Relaxed structures: Fm-3m ZrN(100) on Pm-3m HfRu(100)

1 cell of ZrN(100) on 1 of HfRu(100), with [01-1] along [010]; the film is strained by −0.6% and −0.6% in the plane and +0.4% along its normal. The learned potential PET-MAD placed the film on the substrate, for up to three pairs of terminations. DFT then relaxed up to 6 Å on each side of the interface, with the rest of the substrate held and the rest of the film rigid, and the same atoms of each slab alone.

The interface (4 Hf, 6 N, 4 Ru and 6 Zr atoms), relaxed in r2SCAN+rVV10:
20
Lattice="3.2194 0 0 0 3.2194 0 0 0 38.4" pbc="T T F"
Hf 0.003 0.003 6.808
Ru 1.61 1.608 8.346
Hf 0.003 0 10.034
Ru 1.61 1.61 11.637
Hf 3.218 0.001 13.259
Ru 1.608 1.611 14.836
Hf 3.216 0.002 16.48
Ru 1.606 1.612 17.988
Zr 3.215 0.003 19.869
N 1.605 1.613 20.108
N 3.214 0.003 22.218
Zr 1.604 1.613 22.328
Zr 3.214 0.003 24.593
N 1.604 1.613 24.593
N 3.214 0.003 26.893
Zr 1.604 1.613 26.893
Zr 3.213 0.002 29.173
N 1.606 1.612 29.205
Zr 1.605 1.613 31.364
N 3.218 0.004 31.57

The strained slab of Fm-3m ZrN(100) alone (6 N and 6 Zr atoms), relaxed in r2SCAN+rVV10:
12
Lattice="3.2194 0 0 0 3.2194 0 0 0 25.6" pbc="T T F"
N 1.599 1.616 7.03
Zr 3.209 0.006 7.199
N 3.209 0.007 9.342
Zr 1.599 1.616 9.41
Zr 3.209 0.007 11.65
N 1.599 1.617 11.65
N 3.209 0.007 13.95
Zr 1.599 1.617 13.95
Zr 3.208 0.005 16.23
N 1.601 1.616 16.262
Zr 1.601 1.617 18.421
N 3.213 0.008 18.627

The interface (4 Hf, 6 N, 4 Ru and 6 Zr atoms), relaxed in r2SCAN+rVV10:
20
Lattice="3.2194 0 0 0 3.2194 0 0 0 38.4" pbc="T T F"
Ru 1.609 1.605 6.798
Hf 0.001 3.216 8.099
Ru 1.611 1.608 9.815
Hf 0 0 11.354
Ru 1.61 1.609 12.999
Hf 3.219 3.218 14.574
Ru 1.609 1.608 16.208
Hf 3.219 3.217 17.768
Zr 1.609 1.607 19.95
N 3.218 3.216 19.989
Zr 3.218 3.216 22.195
N 1.608 1.606 22.256
Zr 1.609 1.606 24.527
N 3.218 3.216 24.527
N 1.609 1.606 26.827
Zr 3.218 3.216 26.827
Zr 1.608 1.605 29.107
N 0.001 3.215 29.14
Zr 0 3.216 31.298
N 1.612 1.607 31.504
